Tetragonal Li3ScF2Cl4 from first principles

This crystal was built from Na3ScF2Br4 (I4/mmm; itself a randomly generated crystal) by replacing Br by Cl, then replacing Na by Li.

Method
The geometry is from r2SCAN (VASP, 520 eV cutoff) under symmetry constraints. Single-point runs followed with the hybrid PBE0 (VASP). Values from PBE (VASP) and the machine-learned potential PET-MAD-S 1.6 follow a separate relaxation.

Computing times, on virtual CPUs of a shared server
Method | k-points | One run
r2SCAN (VASP) | 4×4×4 | 4.7 min on 2 CPUs
PBE (VASP) | 4×4×4 | 3.9 min on 1 CPU
PBE0 (VASP) | 2×2×2 | 2.9 min on 1 CPU
PET-MAD-S 1.6 | n/a | under 1 s on 1 CPU
One run is the wall time to compute the 10-atom cell from scratch, at fixed geometry with those k-points, plus any analysis of its bands, orbitals and charges, which differs between methods.

A machine-learned potential finds that this structure, once disturbed, distorts and gains at least 29 meV per atom.

Properties
Property | r2SCAN | PBE0 | PBE | PET-MAD-S 1.6
Band gap (eV) | 4.62 | 6.53 | 4.03 | n/a
Formation energy (eV/atom) | −2.580 | n/a | −2.363 | −2.583
Volume per atom (Å³) | 25.02 | n/a | 25.55 | 25.13
Harmonic-mean hole mass (m_e) | 2.59 | n/a | 2.68 | n/a

In r2SCAN the gap is indirect; the valence edge is mainly Cl p; the conduction edge is mainly Sc d.

Stability
At 0 K, PET-MAD-S 1.6 finds it unstable against strain.

Structure
data_Li3ScF2Cl4
_symmetry_space_group_name_H-M 'I4/mmm'
_symmetry_Int_Tables_number 139
_cell_length_a 8.284
_cell_length_b 8.284
_cell_length_c 7.293
_cell_angle_alpha 90
_cell_angle_beta 90
_cell_angle_gamma 90
loop_
_atom_site_label
_atom_site_fract_x
_atom_site_fract_y
_atom_site_fract_z
F1 0 0 0.2678
Li1 0 0 0.5
Li2 0 0.5 0.25
Sc1 0 0 0
Cl1 0 0.3052 0

Sc has 4 Cl at 2.53 and 2 F at 1.95 Å.